Relaxed structures: C2/c GdNbO4(010) on C2/c NdNbO4(010)

1 cell of GdNbO4(010) on 1 of NdNbO4(010), with [001] along [001]; the film is strained by +2.6% and +1.2% in the plane and −1.1% along its normal. The learned potential PET-MAD placed the film on the substrate, for up to three pairs of terminations. DFT then relaxed up to 6 Å on each side of the interface, with the rest of the substrate held and the rest of the film rigid, and the same atoms of each slab alone.

The interface (8 Gd, 16 Nb, 8 Nd and 64 O atoms), relaxed in r2SCAN+rVV10:
96
Lattice="5.1568 0 0 0.4065 5.4473 0 0 0 57.6" pbc="T T F"
O 2.911 1.066 7.019
O 5.232 4.4 7.019
Nd 1.49 2.729 7.894
Nb 3.866 0.007 8.154
O 5.106 1.259 8.957
O 3.04 4.194 8.955
O 0.532 4.132 9.75
O 2.456 1.32 9.75
Nb 1.289 0.003 10.525
Nd 4.072 2.727 10.858
O 0.121 0.816 11.708
O 2.858 4.633 11.71
O 2.678 1.895 12.772
O 0.307 3.552 12.772
Nd 3.868 0 13.652
Nb 1.492 2.724 13.928
O 0.352 1.416 14.745
O 2.633 4.031 14.745
O 2.93 1.416 15.478
O 5.211 4.031 15.478
Nb 4.071 2.724 16.295
Nd 1.289 0 16.571
O 5.256 1.895 17.451
O 2.886 3.552 17.451
O 2.682 0.829 18.415
O 5.459 4.619 18.415
Nd 1.492 2.724 19.295
Nb 3.868 0 19.572
O 5.008 1.308 20.388
O 3.134 4.14 20.388
O 2.43 1.308 21.121
O 0.555 4.14 21.121
Nb 1.289 0 21.938
Nd 4.071 2.724 22.214
O 0.104 0.829 23.094
O 2.881 4.619 23.094
O 2.68 1.895 24.064
O 0.305 3.55 24.064
Nd 4.274 5.446 24.949
Nb 1.492 2.722 25.219
O 0.373 1.403 26.038
O 2.611 4.038 26.039
O 2.955 1.418 26.78
O 5.186 4.023 26.779
Nb 4.07 2.721 27.624
Nd 1.695 5.444 27.862
O 5.279 1.903 28.766
O 2.86 3.537 28.766
O 2.681 0.86 29.675
O 5.457 4.579 29.674
Gd 1.491 2.719 30.552
Nb 4.272 5.442 30.807
O 5.019 1.326 31.598
O 3.118 4.112 31.598
O 2.437 1.314 32.314
O 0.545 4.124 32.313
Nb 1.694 5.442 33.125
Gd 4.069 2.719 33.355
O 0.077 0.845 34.246
O 2.903 4.592 34.246
O 2.699 1.872 35.103
O 0.281 3.566 35.103
Gd 4.272 5.442 35.994
Nb 1.49 2.719 36.232
O 0.347 1.393 37.045
O 2.633 4.044 37.045
O 2.926 1.393 37.749
O 5.211 4.045 37.75
Nb 4.069 2.719 38.562
Gd 1.694 5.442 38.8
O 5.277 1.871 39.691
O 2.86 3.566 39.691
O 2.657 0.842 40.552
O 5.481 4.595 40.552
Gd 1.49 2.719 41.443
Nb 4.272 5.442 41.681
O 5.008 1.321 42.494
O 3.129 4.117 42.494
O 2.429 1.321 43.199
O 0.551 4.117 43.198
Nb 1.694 5.442 44.011
Gd 4.069 2.719 44.249
O 0.078 0.842 45.14
O 2.902 4.595 45.14
O 2.725 1.866 46.002
O 5.413 3.572 45.999
Gd 4.274 5.442 46.868
Nb 1.49 2.72 47.104
O 0.325 1.369 47.853
O 2.659 4.069 47.854
O 2.835 1.414 48.685
O 5.305 4.026 48.681
Nb 4.068 2.722 49.483
Gd 1.694 5.444 49.517
O 5.101 1.611 50.501
O 3.042 3.84 50.502

The slab of C2/c NdNbO4(010) alone (8 Nb, 8 Nd and 32 O atoms), relaxed in r2SCAN+rVV10:
48
Lattice="5.1568 0 0 0.4065 5.4473 0 0 0 35.84" pbc="T T F"
O 2.911 1.066 7.004
O 5.232 4.4 7.005
Nd 1.49 2.729 7.88
Nb 3.866 0.007 8.139
O 5.106 1.259 8.942
O 3.04 4.194 8.941
O 2.456 1.32 9.736
O 0.532 4.132 9.736
Nb 1.289 0.003 10.511
Nd 4.072 2.727 10.844
O 0.121 0.816 11.694
O 2.858 4.633 11.696
O 2.678 1.895 12.758
O 0.307 3.552 12.758
Nd 3.868 0 13.638
Nb 1.492 2.724 13.914
O 0.352 1.416 14.731
O 2.633 4.031 14.731
O 2.93 1.416 15.464
O 5.211 4.031 15.464
Nb 4.071 2.724 16.28
Nd 1.289 0 16.556
O 5.256 1.895 17.437
O 2.886 3.552 17.437
O 2.682 0.829 18.401
O 5.459 4.619 18.401
Nd 1.492 2.724 19.281
Nb 3.868 0 19.557
O 5.008 1.308 20.374
O 3.134 4.14 20.374
O 2.43 1.308 21.107
O 0.555 4.14 21.107
Nb 1.289 0 21.924
Nd 4.071 2.724 22.2
O 0.104 0.829 23.08
O 2.881 4.619 23.08
O 2.677 1.893 24.069
O 0.308 3.554 24.069
Nd 3.868 0 24.936
Nb 1.492 2.723 25.226
O 0.323 1.403 25.998
O 2.663 4.042 25.998
O 2.83 1.443 26.809
O 5.311 4.001 26.809
Nb 4.071 2.721 27.61
Nd 1.696 5.445 27.804
O 5.046 1.653 28.714
O 3.096 3.79 28.713

The strained slab of C2/c GdNbO4(010) alone (8 Gd, 8 Nb and 32 O atoms), relaxed in r2SCAN+rVV10:
48
Lattice="5.1568 0 0 0.4065 5.4473 0 0 0 34.56" pbc="T T F"
O 2.848 1.085 6.854
O 5.281 4.341 6.854
Gd 1.486 2.713 7.801
Nb 4.268 5.437 7.899
O 5.102 1.295 8.691
O 3.027 4.13 8.69
O 2.457 1.324 9.509
O 0.515 4.101 9.509
Nb 1.689 5.437 10.267
Gd 4.064 2.713 10.507
O 0.069 0.845 11.385
O 2.903 4.58 11.385
O 2.694 1.866 12.261
O 0.276 3.559 12.262
Gd 4.267 5.436 13.152
Nb 1.485 2.713 13.39
O 0.342 1.387 14.203
O 2.628 4.038 14.203
O 2.921 1.387 14.907
O 5.205 4.039 14.908
Nb 4.063 2.712 15.721
Gd 1.688 5.436 15.958
O 5.272 1.865 16.849
O 2.855 3.559 16.849
O 2.651 0.836 17.71
O 5.476 4.589 17.71
Gd 1.485 2.712 18.601
Nb 4.267 5.436 18.839
O 5.003 1.315 19.652
O 3.124 4.111 19.652
O 2.424 1.315 20.357
O 0.546 4.111 20.356
Nb 1.688 5.436 21.169
Gd 4.064 2.713 21.407
O 0.073 0.836 22.298
O 2.897 4.589 22.298
O 2.72 1.86 23.16
O 5.408 3.566 23.157
Gd 4.268 5.436 24.026
Nb 1.485 2.714 24.262
O 0.32 1.363 25.011
O 2.654 4.063 25.012
O 2.83 1.408 25.843
O 5.3 4.02 25.839
Nb 4.063 2.716 26.641
Gd 1.689 5.438 26.675
O 5.096 1.605 27.659
O 3.036 3.834 27.66
